Relaxed structures from a DFT study of an adatom of Sc on free-standing monolayer h-BN

They can include metastable forms and reference structures, such as a clean host or a free molecule. Learned potentials proposed many of the starting structures, and made any amorphous part.

A slab (B81N81Sc, charge -1, net moment 2 μB), relaxed in r2SCAN+rVV10:
163
Lattice="22.4948 0 0 -11.2474 19.4811 0 0 0 16" pbc="T T F"
B 9.998 -0.001 6.741
B 12.499 -0.001 6.747
N 0.001 5.777 6.749
B -1.249 6.494 6.741
B 1.249 6.494 6.742
N -3.749 7.939 6.732
N -1.249 7.94 6.72
N 1.25 7.939 6.722
N 3.749 7.938 6.733
B -4.998 8.658 6.736
B -2.499 8.659 6.72
B 0 8.658 6.714
B 2.499 8.658 6.721
B 4.999 8.659 6.737
N -4.998 10.102 6.724
N -2.499 10.102 6.706
N 0 10.102 6.7
N 2.499 10.102 6.707
N 4.998 10.101 6.727
N 14.998 10.101 6.747
B -6.248 10.823 6.733
B -3.748 10.823 6.712
B -1.249 10.823 6.699
B 1.25 10.823 6.699
B 3.749 10.823 6.713
B 6.249 10.824 6.74
N -6.246 12.265 6.728
N -3.748 12.265 6.705
N -1.249 12.266 6.693
N 1.249 12.265 6.692
N 3.748 12.265 6.707
N 6.247 12.264 6.738
B -7.497 12.988 6.744
B -4.998 12.987 6.717
B -2.499 12.987 6.699
B 0 12.987 6.692
B 2.499 12.987 6.699
B 4.999 12.988 6.724
N -7.494 14.428 6.746
N -4.996 14.429 6.717
N -2.498 14.429 6.7
N 0 14.43 6.693
N 2.497 14.429 6.7
N 4.995 14.428 6.726
B -6.248 15.152 6.736
B -3.748 15.151 6.712
B -1.249 15.151 6.7
B 1.25 15.151 6.701
B 3.749 15.152 6.718
N -6.244 16.593 6.745
N -3.747 16.594 6.721
N -1.249 16.594 6.709
N 1.248 16.594 6.711
N 3.745 16.593 6.729
B -4.999 17.315 6.74
B -2.499 17.316 6.722
B 0.001 17.316 6.717
B 2.5 17.316 6.728
N -2.498 18.759 6.735
N 0 18.759 6.732
N 2.498 18.758 6.745
B 7.498 -0.001 6.751
N 2.501 1.443 6.844
N 5 1.442 6.79
N 7.499 1.442 6.763
N 9.998 1.442 6.755
N 12.497 1.442 6.762
N 14.996 1.442 6.788
N 17.495 1.443 6.842
B 1.244 2.164 6.846
B 3.743 2.161 6.811
B 6.246 2.162 6.778
B 8.747 2.163 6.764
B 11.249 2.163 6.764
B 13.751 2.162 6.778
B 16.253 2.161 6.811
B 18.753 2.164 6.846
N -1.249 3.616 6.79
N 1.251 3.613 6.795
N 3.75 3.608 6.79
N 6.249 3.607 6.777
N 8.748 3.607 6.771
N 11.248 3.607 6.773
N 13.747 3.607 6.782
N 16.247 3.608 6.796
N 18.745 3.613 6.798
B -2.498 4.33 6.782
B 0 4.33 6.78
B 2.497 4.328 6.781
B 4.996 4.327 6.777
B 7.497 4.328 6.773
B 9.998 4.328 6.774
B 12.499 4.328 6.779
B 15 4.327 6.785
B 17.499 4.328 6.788
N -2.499 5.777 6.753
N 2.5 5.775 6.754
N 4.999 5.773 6.762
N 7.498 5.772 6.769
N 9.998 5.772 6.775
N 12.498 5.772 6.778
N 14.997 5.773 6.774
N 17.496 5.775 6.765
B -3.748 6.494 6.751
B 3.748 6.493 6.75
B 6.247 6.493 6.761
B 8.748 6.494 6.772
B 11.248 6.494 6.777
B 13.749 6.493 6.774
B 16.248 6.493 6.764
N 6.249 7.937 6.751
N 8.748 7.937 6.768
N 11.248 7.937 6.775
N 13.748 7.937 6.766
N 16.247 7.938 6.75
B 7.498 8.66 6.758
B 9.998 8.66 6.773
B 12.498 8.66 6.771
B 14.998 8.659 6.755
N 7.498 10.101 6.754
N 9.998 10.101 6.774
N 12.498 10.101 6.768
B 8.748 10.827 6.77
B 11.248 10.827 6.777
B 13.748 10.824 6.758
N 8.748 12.265 6.778
N 11.249 12.265 6.786
N 13.75 12.264 6.757
B 7.498 12.99 6.765
B 9.998 12.995 6.802
B 12.498 12.99 6.779
N 7.494 14.427 6.776
N 9.998 14.429 6.834
N 12.502 14.427 6.789
B -8.746 15.152 6.775
B 6.248 15.152 6.759
B 8.745 15.157 6.832
B 11.251 15.158 6.838
N -8.74 16.59 6.784
N 6.241 16.591 6.77
B -7.498 17.315 6.776
B 4.999 17.315 6.762
B 7.495 17.314 6.841
N -7.493 18.757 6.792
N -4.996 18.758 6.753
N 4.994 18.757 6.782
B -8.751 19.475 6.844
B -6.25 19.479 6.78
B 3.752 19.479 6.773
B 6.252 19.475 6.838
N 0.001 1.458 6.891
N 19.995 1.458 6.889
B -1.249 2.168 6.855
N 8.736 16.587 6.879
N 11.26 16.587 6.885
B -9.994 17.314 6.851
N -9.984 18.753 6.889
N 7.486 18.753 6.882
N 9.998 18.759 6.944
B 0.007 0.003 7.028
B 19.989 0.003 7.024
B 9.998 17.308 7.024
Sc 9.992 18.754 9.308

A slab (B81N81Sc, charge -1, net moment 2 μB), relaxed in r2SCAN+rVV10:
163
Lattice="22.4948 0 0 -11.2474 19.4811 0 0 0 16" pbc="T T F"
B -3.748 6.494 6.844
B -1.249 6.494 6.837
B 1.25 6.494 6.837
B 3.749 6.494 6.846
N -3.749 7.938 6.819
N -1.25 7.939 6.805
N 1.25 7.939 6.805
N 3.749 7.938 6.82
N 6.248 7.937 6.842
N 16.247 7.937 6.841
B -4.998 8.658 6.826
B -2.499 8.658 6.803
B 0 8.658 6.794
B 2.499 8.658 6.803
B 4.999 8.658 6.827
N -4.998 10.101 6.82
N -2.499 10.101 6.788
N 0 10.102 6.775
N 2.499 10.101 6.788
N 4.998 10.101 6.82
B -6.248 10.823 6.846
B -3.749 10.823 6.804
B -1.249 10.823 6.778
B 1.25 10.823 6.778
B 3.749 10.823 6.804
B 6.248 10.823 6.846
N -3.747 12.265 6.806
N -1.249 12.265 6.776
N 1.249 12.265 6.775
N 3.747 12.265 6.805
B -4.998 12.987 6.839
B -2.499 12.987 6.795
B 0 12.987 6.778
B 2.499 12.987 6.794
B 4.998 12.987 6.838
N -2.497 14.429 6.806
N 0 14.43 6.787
N 2.498 14.429 6.805
B -3.748 15.151 6.838
B -1.249 15.151 6.803
B 1.25 15.151 6.803
B 3.749 15.151 6.837
N -1.248 16.594 6.819
N 1.249 16.594 6.819
B -2.499 17.316 6.845
B 0 17.316 6.826
B 2.5 17.316 6.844
N 0 18.759 6.84
B 7.496 -0.002 6.889
B 9.997 -0.001 6.854
B 12.498 -0.001 6.853
B 14.999 -0.002 6.887
N 4.999 1.443 6.945
N 7.499 1.443 6.892
N 9.998 1.443 6.861
N 12.497 1.443 6.86
N 14.997 1.443 6.89
N 17.496 1.443 6.943
B 6.245 2.162 6.911
B 8.746 2.163 6.875
B 11.248 2.163 6.86
B 13.749 2.163 6.873
B 16.25 2.162 6.909
N -1.251 3.616 6.914
N 1.251 3.617 6.915
N 3.749 3.609 6.913
N 6.249 3.608 6.892
N 8.748 3.607 6.87
N 11.248 3.607 6.861
N 13.747 3.607 6.869
N 16.247 3.608 6.89
N 18.746 3.609 6.91
B -2.498 4.33 6.895
B 0 4.331 6.895
B 2.498 4.33 6.897
B 4.996 4.327 6.89
B 7.496 4.328 6.875
B 9.997 4.328 6.864
B 12.498 4.328 6.863
B 14.999 4.328 6.873
B 17.499 4.327 6.887
N -2.5 5.776 6.854
N 0 5.777 6.851
N 2.5 5.776 6.855
N 4.999 5.773 6.86
N 7.498 5.772 6.862
N 9.998 5.772 6.862
N 12.497 5.772 6.861
N 14.997 5.772 6.86
N 17.496 5.773 6.858
B 6.248 6.493 6.855
B 8.747 6.494 6.862
B 11.248 6.494 6.865
B 13.748 6.494 6.861
B 16.248 6.493 6.853
N 8.748 7.937 6.862
N 11.248 7.937 6.871
N 13.747 7.937 6.862
B 7.498 8.659 6.855
B 9.998 8.661 6.876
B 12.497 8.661 6.876
B 14.997 8.659 6.854
N 7.498 10.101 6.861
N 9.998 10.101 6.893
N 12.498 10.101 6.893
N 14.998 10.101 6.861
B 8.748 10.826 6.891
B 11.248 10.827 6.913
B 13.747 10.826 6.891
N -6.245 12.263 6.857
N 6.246 12.263 6.856
N 8.746 12.265 6.914
N 11.248 12.265 6.946
N 13.749 12.265 6.914
B -7.496 12.988 6.898
B 7.497 12.988 6.898
N -7.491 14.425 6.917
N -4.994 14.428 6.853
N 4.995 14.428 6.852
N 7.491 14.425 6.916
B -6.246 15.151 6.898
B 6.247 15.151 6.896
N -6.24 16.591 6.917
N -3.745 16.593 6.856
N 3.746 16.593 6.854
N 6.24 16.591 6.915
B -4.998 17.315 6.898
B 4.998 17.315 6.896
N -4.997 18.758 6.913
N -2.499 18.759 6.86
N 2.499 18.759 6.858
N 4.997 18.758 6.911
B 2.498 -0.001 7.043
B 19.997 -0.001 7.041
N 2.5 1.446 6.995
N 19.996 1.446 6.994
N 0 1.467 6.995
B -1.246 2.17 6.972
B 1.246 2.17 6.972
B 3.744 2.162 6.956
B 18.751 2.162 6.953
B 9.997 12.993 6.957
B 12.498 12.993 6.957
N 9.995 14.428 6.997
N 12.5 14.428 6.997
B -8.741 15.152 6.975
B 8.742 15.152 6.973
B 11.248 15.153 7.044
N -8.727 16.583 6.997
N 8.727 16.583 6.995
B -7.495 17.31 6.974
B 7.495 17.31 6.972
N -7.495 18.758 6.996
N 7.495 18.758 6.994
B -6.253 19.478 6.956
B 6.253 19.478 6.954
B 0 0.023 7.139
N 11.248 16.592 7.089
B -9.977 17.305 7.14
B 9.977 17.305 7.139
N -9.995 18.761 7.088
N 9.995 18.761 7.087
Sc 11.247 18.039 9.225

A slab (B81N81Sc, charge -1), relaxed in r2SCAN+rVV10:
163
Lattice="22.4948 0 0 -11.2474 19.4811 0 0 0 16" pbc="T T F"
N -2.499 10.101 6.541
N 0.001 10.101 6.538
B -1.249 10.822 6.534
B 1.251 10.823 6.549
N -1.249 12.265 6.527
N 1.25 12.265 6.545
B -2.499 12.987 6.539
B 0.001 12.987 6.536
N -2.499 14.43 6.544
N 0.001 14.43 6.54
B -1.249 15.151 6.545
N 7.498 1.442 6.625
N 9.998 1.442 6.608
N 12.499 1.442 6.621
B 6.245 2.161 6.646
B 8.747 2.162 6.62
B 11.25 2.162 6.618
B 13.752 2.161 6.642
N 6.248 3.607 6.641
N 8.748 3.607 6.629
N 11.249 3.607 6.628
N 13.749 3.607 6.638
B 4.997 4.327 6.643
B 7.497 4.328 6.636
B 9.998 4.328 6.634
B 12.5 4.328 6.635
B 15 4.327 6.641
N -2.499 5.774 6.615
N 0.001 5.774 6.615
N 2.5 5.773 6.619
N 4.999 5.772 6.629
N 7.499 5.772 6.641
N 9.998 5.772 6.647
N 12.498 5.772 6.641
N 14.998 5.772 6.629
N 17.497 5.773 6.619
B -3.748 6.493 6.602
B -1.249 6.493 6.598
B 1.25 6.493 6.602
B 3.749 6.493 6.616
B 6.248 6.494 6.636
B 13.749 6.494 6.637
B 16.248 6.493 6.617
N -3.748 7.937 6.575
N -1.249 7.937 6.564
N 1.25 7.937 6.573
N 3.749 7.937 6.601
N 6.249 7.937 6.64
N 13.748 7.937 6.642
N 16.247 7.937 6.604
B -4.998 8.658 6.584
B -2.499 8.658 6.558
B 0.001 8.658 6.557
B 2.5 8.658 6.58
B 4.999 8.659 6.622
B 14.998 8.659 6.626
N -4.998 10.101 6.574
N 2.5 10.101 6.569
N 4.999 10.101 6.625
N 14.998 10.101 6.631
B -6.248 10.823 6.605
B -3.749 10.823 6.554
B 3.75 10.823 6.598
N -6.246 12.264 6.61
N -3.748 12.265 6.55
N 3.749 12.264 6.602
B -4.999 12.987 6.582
B 2.502 12.987 6.575
N -4.997 14.429 6.59
N 2.499 14.429 6.582
B -6.251 15.151 6.639
B -3.75 15.151 6.571
B 1.252 15.151 6.565
B 3.753 15.151 6.63
N -3.749 16.594 6.583
N -1.249 16.594 6.558
N 1.251 16.594 6.578
N 3.75 16.593 6.643
B -5.003 17.314 6.623
B -2.5 17.315 6.576
B 0.002 17.315 6.573
B 2.505 17.314 6.616
N -5 18.758 6.635
N -2.499 18.758 6.59
N 0.001 18.758 6.588
N 2.502 18.758 6.628
B -3.752 19.478 6.616
B -1.249 19.479 6.594
B 1.254 19.478 6.612
N 2.498 1.443 6.743
N 4.998 1.442 6.672
N 14.999 1.442 6.667
N 17.498 1.443 6.738
B 1.247 2.163 6.742
B 3.744 2.16 6.693
B 16.253 2.16 6.689
B 18.75 2.163 6.739
N -1.249 3.612 6.692
N 1.25 3.61 6.679
N 3.749 3.607 6.66
N 16.248 3.607 6.657
N 18.747 3.61 6.677
B -2.498 4.328 6.663
B 0 4.328 6.664
B 2.498 4.327 6.653
B 17.499 4.327 6.652
B 8.748 6.495 6.653
B 11.249 6.495 6.653
N 8.749 7.937 6.671
N 11.248 7.937 6.672
B 7.499 8.661 6.668
B 9.998 8.662 6.691
B 12.498 8.661 6.67
N 7.499 10.101 6.69
N 9.998 10.101 6.727
N 12.498 10.101 6.694
B 6.25 10.826 6.669
B 8.749 10.829 6.736
B 11.248 10.829 6.738
B 13.747 10.826 6.675
N 6.247 12.264 6.689
N 13.749 12.264 6.695
B -7.499 12.988 6.661
B 5.001 12.988 6.653
N -7.495 14.428 6.677
N 4.997 14.428 6.668
B 6.252 15.152 6.744
N -6.248 16.593 6.651
B -7.505 17.313 6.715
B 5.007 17.313 6.707
N -7.5 18.758 6.726
N 5.002 18.758 6.719
B -6.256 19.477 6.679
B 3.758 19.477 6.672
N 0 1.451 6.799
N 19.997 1.451 6.797
B -1.249 2.166 6.768
N 8.748 12.265 6.786
N 11.249 12.265 6.789
B 7.499 12.993 6.759
B 9.998 13 6.845
B 12.498 12.992 6.764
N 7.494 14.426 6.795
N 12.503 14.426 6.801
B -8.75 15.152 6.752
N -8.744 16.591 6.767
N 6.246 16.591 6.76
B -8.758 19.475 6.788
B 6.26 19.475 6.783
B -0.003 0.007 6.943
B 20 0.007 6.941
N 9.998 14.427 6.944
B 8.743 15.164 6.929
B 11.254 15.164 6.932
B 7.51 17.301 6.899
B 12.487 17.301 6.904
N -9.998 18.761 6.89
N 7.499 18.761 6.886
N 8.727 16.582 7.038
N 11.27 16.583 7.041
N 9.998 18.782 7.108
B 9.998 17.296 7.417
Sc 9.998 18.299 9.473

A slab (B81N81Sc, charge -1, net moment 2 μB), relaxed in HSE06:
163
Lattice="22.4557 0 0 -11.2278 19.4472 0 0 0 16" pbc="T T F"
B 7.484 -0.001 6.709
B 9.98 -0.001 6.696
B 12.477 -0.001 6.708
N 7.485 1.44 6.715
N 9.98 1.44 6.704
N 12.475 1.44 6.716
B 6.234 2.159 6.732
B 8.732 2.16 6.711
B 11.229 2.16 6.711
B 13.727 2.159 6.733
N 6.238 3.601 6.727
N 8.733 3.601 6.713
N 11.228 3.601 6.714
N 13.723 3.601 6.729
B 2.492 4.32 6.748
B 4.987 4.319 6.732
B 7.483 4.32 6.717
B 9.98 4.321 6.713
B 12.477 4.32 6.72
B 14.974 4.319 6.735
N -2.495 5.767 6.718
N 0 5.767 6.716
N 2.495 5.764 6.716
N 4.99 5.762 6.714
N 7.485 5.762 6.712
N 9.98 5.762 6.713
N 12.476 5.762 6.715
N 14.971 5.762 6.718
N 17.466 5.764 6.72
B -3.742 6.482 6.708
B -1.248 6.483 6.705
B 1.247 6.482 6.706
B 3.741 6.482 6.707
B 6.236 6.482 6.71
B 8.732 6.483 6.712
B 11.228 6.483 6.714
B 13.725 6.482 6.714
B 16.22 6.482 6.712
N -3.742 7.925 6.687
N -1.248 7.926 6.681
N 1.247 7.925 6.683
N 3.742 7.924 6.691
N 6.237 7.923 6.702
N 8.733 7.923 6.712
N 11.228 7.923 6.714
N 13.723 7.923 6.707
N 16.218 7.924 6.696
B -4.989 8.643 6.687
B -2.495 8.643 6.677
B 0 8.643 6.675
B 2.494 8.643 6.682
B 4.989 8.644 6.695
B 7.485 8.645 6.709
B 9.98 8.645 6.718
B 12.476 8.645 6.713
B 14.971 8.644 6.7
N -4.989 10.084 6.676
N -2.495 10.085 6.664
N 0 10.085 6.662
N 2.494 10.084 6.671
N 4.989 10.084 6.69
N 7.485 10.084 6.713
N 9.98 10.084 6.727
N 12.476 10.084 6.717
N 14.971 10.084 6.696
B -6.237 10.804 6.686
B -3.742 10.804 6.668
B -1.248 10.804 6.66
B 1.247 10.804 6.664
B 3.742 10.804 6.681
B 6.237 10.806 6.706
B 8.733 10.808 6.731
B 11.228 10.808 6.733
B 13.723 10.806 6.711
N -6.236 12.243 6.686
N -3.742 12.244 6.664
N -1.248 12.244 6.655
N 1.247 12.244 6.66
N 3.741 12.243 6.68
N 6.236 12.243 6.714
N 13.725 12.243 6.719
B -7.485 12.966 6.708
B -4.99 12.965 6.677
B -2.495 12.965 6.66
B 0 12.965 6.658
B 2.495 12.965 6.672
B 4.99 12.966 6.702
B 7.485 12.968 6.746
B 12.476 12.968 6.749
N -7.481 14.403 6.717
N -4.988 14.404 6.681
N -2.494 14.405 6.662
N -0.001 14.405 6.661
N 2.493 14.404 6.677
N 4.986 14.403 6.712
B -6.237 15.125 6.705
B -3.743 15.125 6.676
B -1.247 15.125 6.665
B 1.248 15.125 6.673
B 3.742 15.125 6.701
N -6.234 16.564 6.717
N -3.741 16.565 6.684
N -1.248 16.565 6.673
N 1.246 16.565 6.682
N 3.739 16.564 6.713
B -4.991 17.285 6.706
B -2.495 17.286 6.683
B 0 17.286 6.682
B 2.496 17.285 6.704
N -4.988 18.726 6.717
N -2.494 18.726 6.693
N -0.001 18.726 6.692
N 2.493 18.726 6.716
B -6.24 19.445 6.749
B 3.745 19.445 6.748
N 2.496 1.441 6.826
N 4.991 1.44 6.753
N 14.97 1.44 6.754
N 17.465 1.441 6.826
B 1.241 2.16 6.833
B 3.736 2.157 6.78
B 16.225 2.157 6.781
B 18.72 2.16 6.833
N -1.247 3.61 6.773
N 1.248 3.606 6.772
N 3.743 3.602 6.753
N 16.218 3.602 6.756
N 18.713 3.607 6.773
B -2.494 4.322 6.757
B -0.001 4.322 6.756
B 17.469 4.32 6.751
N 8.732 12.244 6.752
N 11.229 12.244 6.754
B 9.98 12.972 6.779
N 7.481 14.402 6.769
N 9.98 14.404 6.825
N 12.48 14.402 6.773
B -8.732 15.126 6.756
B 6.237 15.126 6.753
B 8.73 15.132 6.832
B 11.231 15.132 6.833
N -8.725 16.562 6.773
N 6.23 16.562 6.77
B -7.485 17.285 6.756
B 4.99 17.285 6.753
B 7.482 17.284 6.85
N -7.48 18.725 6.772
N 4.985 18.725 6.771
B -8.737 19.441 6.833
B 6.242 19.441 6.832
N 0.001 1.455 6.891
N 19.96 1.455 6.892
B -1.248 2.164 6.851
N 8.721 16.558 6.891
N 11.24 16.558 6.892
B -9.977 17.284 6.852
N -9.967 18.72 6.892
N 7.472 18.72 6.891
B 0.005 0.003 7.029
B 19.956 0.003 7.03
B 9.98 17.281 7.033
N 9.98 18.727 6.952
Sc 9.981 18.723 9.345

A slab (B81N81Sc, charge -1, net moment 2 μB), relaxed in HSE06:
163
Lattice="22.4557 0 0 -11.2278 19.4472 0 0 0 16" pbc="T T F"
B 7.483 -0.002 0.038
B 9.98 -0.001 0.041
B 12.476 -0.001 0.043
B 14.973 -0.002 0.043
N 4.99 1.441 0.05
N 7.485 1.44 0.036
N 9.98 1.44 0.039
N 12.475 1.44 0.042
N 14.97 1.44 0.042
B 6.234 2.159 0.04
B 8.731 2.159 0.038
B 11.228 2.16 0.041
B 13.725 2.159 0.042
B 16.222 2.159 0.046
N -1.249 3.61 0.043
N 1.249 3.61 0.042
N 3.743 3.603 0.038
N 6.238 3.602 0.033
N 8.733 3.601 0.035
N 11.228 3.601 0.04
N 13.723 3.601 0.041
N 16.218 3.602 0.041
N 18.713 3.603 0.044
B -2.494 4.323 0.043
B 0 4.324 0.041
B 2.494 4.323 0.039
B 4.988 4.32 0.035
B 7.483 4.321 0.034
B 9.98 4.321 0.038
B 12.476 4.321 0.041
B 14.972 4.321 0.041
B 17.468 4.32 0.042
N -2.496 5.766 0.036
N 0 5.768 0.033
N 2.496 5.766 0.032
N 4.99 5.763 0.032
N 7.485 5.762 0.032
N 9.98 5.762 0.035
N 12.475 5.762 0.038
N 14.971 5.762 0.039
N 17.466 5.763 0.039
B -3.742 6.483 0.04
B -1.247 6.484 0.036
B 1.247 6.484 0.034
B 3.742 6.483 0.034
B 6.237 6.482 0.033
B 8.732 6.483 0.034
B 11.228 6.483 0.036
B 13.724 6.483 0.038
B 16.219 6.482 0.04
N -3.742 7.924 0.039
N -1.247 7.926 0.034
N 1.248 7.926 0.033
N 3.743 7.924 0.035
N 6.237 7.923 0.033
N 8.733 7.923 0.03
N 11.228 7.923 0.032
N 13.723 7.923 0.034
N 16.218 7.923 0.038
B -4.99 8.643 0.039
B -2.495 8.644 0.036
B 0 8.644 0.031
B 2.495 8.644 0.034
B 4.99 8.644 0.035
B 7.485 8.644 0.032
B 9.98 8.646 0.031
B 12.476 8.645 0.032
B 14.971 8.644 0.036
N -4.989 10.083 0.036
N -2.494 10.084 0.031
N 0 10.085 0.023
N 2.494 10.084 0.03
N 4.989 10.083 0.034
N 7.484 10.083 0.029
N 9.98 10.084 0.029
N 12.476 10.084 0.03
N 14.971 10.083 0.031
B -6.237 10.804 0.034
B -3.742 10.804 0.034
B -1.247 10.804 0.025
B 1.247 10.804 0.025
B 3.742 10.804 0.033
B 6.237 10.804 0.032
B 8.733 10.807 0.031
B 11.228 10.809 0.034
B 13.723 10.807 0.032
N -6.234 12.242 0.029
N -3.74 12.243 0.031
N -1.247 12.244 0.023
N 1.247 12.244 0.023
N 3.74 12.243 0.032
N 6.235 12.242 0.03
N 8.731 12.244 0.034
N 11.228 12.244 0.045
N 13.725 12.243 0.034
B -7.483 12.965 0.034
B -4.989 12.964 0.031
B -2.494 12.964 0.03
B 0 12.965 0.026
B 2.495 12.964 0.031
B 4.989 12.964 0.032
B 7.484 12.965 0.035
N -7.478 14.4 0.035
N -4.985 14.402 0.029
N -2.493 14.404 0.033
N 0 14.404 0.032
N 2.493 14.404 0.034
N 4.985 14.403 0.031
N 7.478 14.4 0.038
B -6.236 15.124 0.035
B -3.742 15.125 0.033
B -1.247 15.125 0.036
B 1.247 15.125 0.037
B 3.742 15.125 0.035
B 6.236 15.124 0.038
N -6.229 16.563 0.038
N -3.739 16.564 0.033
N -1.246 16.565 0.04
N 1.246 16.565 0.041
N 3.739 16.564 0.036
N 6.23 16.563 0.04
B -4.99 17.285 0.038
B -2.495 17.285 0.038
B 0 17.286 0.043
B 2.495 17.285 0.041
B 4.99 17.285 0.041
N -4.988 18.726 0.04
N -2.494 18.726 0.037
N 0 18.726 0.043
N 2.494 18.726 0.041
N 4.988 18.726 0.043
B 2.494 -0.001 0.128
B 19.962 -0.001 0.129
N 2.495 1.444 0.086
N 17.465 1.441 0.055
N 19.96 1.444 0.088
N 0 1.463 0.094
B -1.244 2.166 0.078
B 1.244 2.166 0.076
B 3.738 2.158 0.059
B 18.718 2.158 0.064
B 9.98 12.971 0.056
B 12.476 12.97 0.055
N 9.978 14.404 0.083
N 12.478 14.404 0.082
B -8.727 15.126 0.071
B 8.727 15.126 0.073
B 11.228 15.127 0.125
N -8.713 16.555 0.089
N 8.713 16.555 0.091
B -7.483 17.281 0.073
B 7.483 17.281 0.074
N -7.482 18.725 0.085
N 7.483 18.725 0.087
B -6.242 19.444 0.06
B 6.242 19.444 0.063
B 0 0.021 0.223
N 11.228 16.564 0.172
B -9.962 17.276 0.223
B 9.962 17.276 0.226
N -9.978 18.728 0.176
N 9.978 18.728 0.176
Sc 11.229 18 2.342

A slab (B81N81Sc, charge -1), relaxed in HSE06:
163
Lattice="22.4557 0 0 -11.2278 19.4472 0 0 0 16" pbc="T T F"
B 9.978 0 6.641
B 12.475 0 6.646
N 9.979 1.441 6.648
N 12.474 1.441 6.647
B 11.227 2.161 6.648
N -3.744 7.925 6.639
N -1.249 7.926 6.648
N 16.217 7.924 6.643
B -4.991 8.644 6.637
B -2.496 8.644 6.636
B -0.002 8.644 6.649
N -4.991 10.085 6.632
N -2.497 10.086 6.623
N -0.002 10.086 6.633
B -6.239 10.806 6.647
B -3.744 10.805 6.625
B -1.249 10.805 6.624
B 1.245 10.805 6.641
N -3.744 12.245 6.622
N -1.249 12.246 6.617
N 1.245 12.245 6.635
B -4.992 12.966 6.638
B -2.497 12.966 6.619
B -0.002 12.966 6.624
N -4.99 14.405 6.643
N -2.496 14.406 6.619
N -0.002 14.406 6.622
B -3.745 15.127 6.634
B -1.25 15.126 6.621
B 1.246 15.126 6.636
N -3.743 16.566 6.642
N -1.249 16.566 6.624
N 1.245 16.566 6.636
B -2.498 17.287 6.636
B -0.001 17.287 6.631
N -2.496 18.727 6.644
N -0.002 18.727 6.634
B 4.984 -0.002 6.735
B 7.481 0 6.67
B 14.973 -0.001 6.686
N 4.989 1.441 6.745
N 7.483 1.441 6.679
N 14.969 1.441 6.678
N 17.464 1.441 6.744
B 6.231 2.159 6.71
B 8.729 2.16 6.665
B 13.725 2.16 6.659
B 16.222 2.158 6.7
N 6.236 3.602 6.706
N 8.731 3.602 6.67
N 11.226 3.602 6.653
N 13.722 3.602 6.655
N 16.217 3.602 6.678
N 18.712 3.605 6.718
B -2.494 4.322 6.718
B -0.002 4.324 6.748
B 2.491 4.322 6.746
B 4.985 4.32 6.721
B 7.481 4.321 6.688
B 9.978 4.322 6.664
B 12.475 4.322 6.654
B 14.972 4.321 6.661
B 17.468 4.32 6.685
N -2.497 5.766 6.677
N -0.001 5.768 6.699
N 2.494 5.766 6.707
N 4.988 5.764 6.702
N 7.483 5.763 6.687
N 9.979 5.763 6.671
N 12.474 5.763 6.657
N 14.969 5.763 6.652
N 17.464 5.764 6.66
B -3.743 6.483 6.658
B -1.249 6.484 6.675
B 1.245 6.484 6.691
B 3.739 6.483 6.697
B 6.234 6.483 6.694
B 8.73 6.484 6.684
B 11.226 6.484 6.67
B 13.723 6.483 6.656
B 16.218 6.483 6.651
N 1.246 7.926 6.665
N 3.741 7.925 6.68
N 6.236 7.924 6.691
N 8.731 7.924 6.694
N 11.226 7.924 6.682
N 13.722 7.924 6.66
B 2.493 8.644 6.667
B 4.988 8.645 6.686
B 7.483 8.646 6.7
B 9.978 8.647 6.7
B 12.474 8.646 6.679
B 14.969 8.645 6.653
N 2.492 10.085 6.656
N 4.987 10.085 6.686
N 7.483 10.085 6.714
N 9.978 10.085 6.724
N 12.474 10.085 6.696
N 14.969 10.085 6.658
B 3.74 10.805 6.671
B 6.235 10.806 6.708
B 8.731 10.809 6.737
B 11.226 10.81 6.729
B 13.721 10.808 6.686
N -6.238 12.245 6.651
N 3.739 12.244 6.671
N 6.233 12.244 6.722
N 13.723 12.245 6.703
B -7.487 12.968 6.684
B 2.493 12.966 6.653
B 4.988 12.966 6.702
N -7.484 14.404 6.697
N 2.491 14.405 6.652
N 4.984 14.404 6.711
B -6.241 15.127 6.676
B 3.741 15.126 6.682
N -6.236 16.565 6.69
N 3.738 16.565 6.682
B -7.489 17.287 6.746
B -4.994 17.287 6.673
B 2.495 17.286 6.659
B 4.99 17.285 6.725
N -4.991 18.727 6.687
N 2.493 18.727 6.658
N 4.987 18.726 6.722
N 19.959 1.448 6.836
B -1.242 2.165 6.844
B 3.733 2.158 6.786
B 18.718 2.16 6.768
N -1.249 3.61 6.758
N 1.247 3.609 6.775
N 3.741 3.604 6.752
N 8.73 12.245 6.772
N 11.226 12.245 6.765
B 7.483 12.968 6.764
B 9.978 12.975 6.807
B 12.474 12.971 6.752
N 7.478 14.402 6.793
N 12.477 14.404 6.784
B -8.735 15.128 6.753
B 6.235 15.126 6.762
N -8.729 16.564 6.772
N 6.229 16.563 6.769
N -7.483 18.726 6.771
N 7.478 18.725 6.843
B 6.241 19.444 6.772
B 19.956 0.003 6.916
N 2.494 1.443 6.853
N -0.001 1.463 6.931
B 1.239 2.163 6.857
N 9.978 14.405 6.873
B 8.726 15.132 6.875
B 11.229 15.136 6.874
N 8.712 16.556 6.946
B -9.98 17.286 6.886
B 7.485 17.279 6.856
N -9.969 18.722 6.944
B -8.741 19.441 6.859
N 11.239 16.559 6.954
N 9.969 18.734 7.014
B 0.001 0.013 7.136
B 9.97 17.28 7.154
Sc 10.296 18.547 9.383
